Relaxed crystal structures

LuPtIn (P-62m), no spin, relaxed in r2SCAN:
{"group": "P-62m", "cell": {"a": 7.573, "c": 3.763}, "sites": [["Lu", "3f", 0.4039, 0, 0], ["Pt", "1a", 0, 0, 0], ["Pt", "2d", "1/3", "2/3", 0.5], ["In", "3g", 0.7365, 0, 0.5]]}

Sc3Pt2AuIn3 (P-62m), relaxed in r2SCAN:
{"group": "P-62m", "cell": {"a": 7.681, "c": 3.452}, "sites": [["Sc", "3f", 0.3974, 0, 0], ["Au", "1a", 0, 0, 0], ["Pt", "2d", "1/3", "2/3", 0.5], ["In", "3g", 0.7184, 0, 0.5]]}

Lu3Pt2AuIn3 (P-62m), no spin, relaxed in r2SCAN:
{"group": "P-62m", "cell": {"a": 7.688, "c": 3.695}, "sites": [["Lu", "3f", 0.4045, 0, 0], ["Au", "1a", 0, 0, 0], ["Pt", "2d", "1/3", "2/3", 0.5], ["In", "3g", 0.7279, 0, 0.5]]}

LuPdIn (P-62m), no spin, relaxed in r2SCAN:
{"group": "P-62m", "cell": {"a": 7.715, "c": 3.617}, "sites": [["Lu", "3f", 0.4033, 0, 0], ["Pd", "1a", 0, 0, 0], ["Pd", "2d", "1/3", "2/3", 0.5], ["In", "3g", 0.7333, 0, 0.5]]}

Lu3Pt2CuIn3 (P-62m), relaxed in r2SCAN:
{"group": "P-62m", "cell": {"a": 7.61, "c": 3.637}, "sites": [["Lu", "3f", 0.4099, 0, 0], ["Cu", "1a", 0, 0, 0], ["Pt", "2d", "1/3", "2/3", 0.5], ["In", "3g", 0.7446, 0, 0.5]]}

Lu3IrAu2In3 (P-62m), no spin, relaxed in r2SCAN:
{"group": "P-62m", "cell": {"a": 7.595, "c": 3.847}, "sites": [["Lu", "3f", 0.3945, 0, 0], ["Ir", "1a", 0, 0, 0], ["Au", "2d", "1/3", "2/3", 0.5], ["In", "3g", 0.7415, 0, 0.5]]}
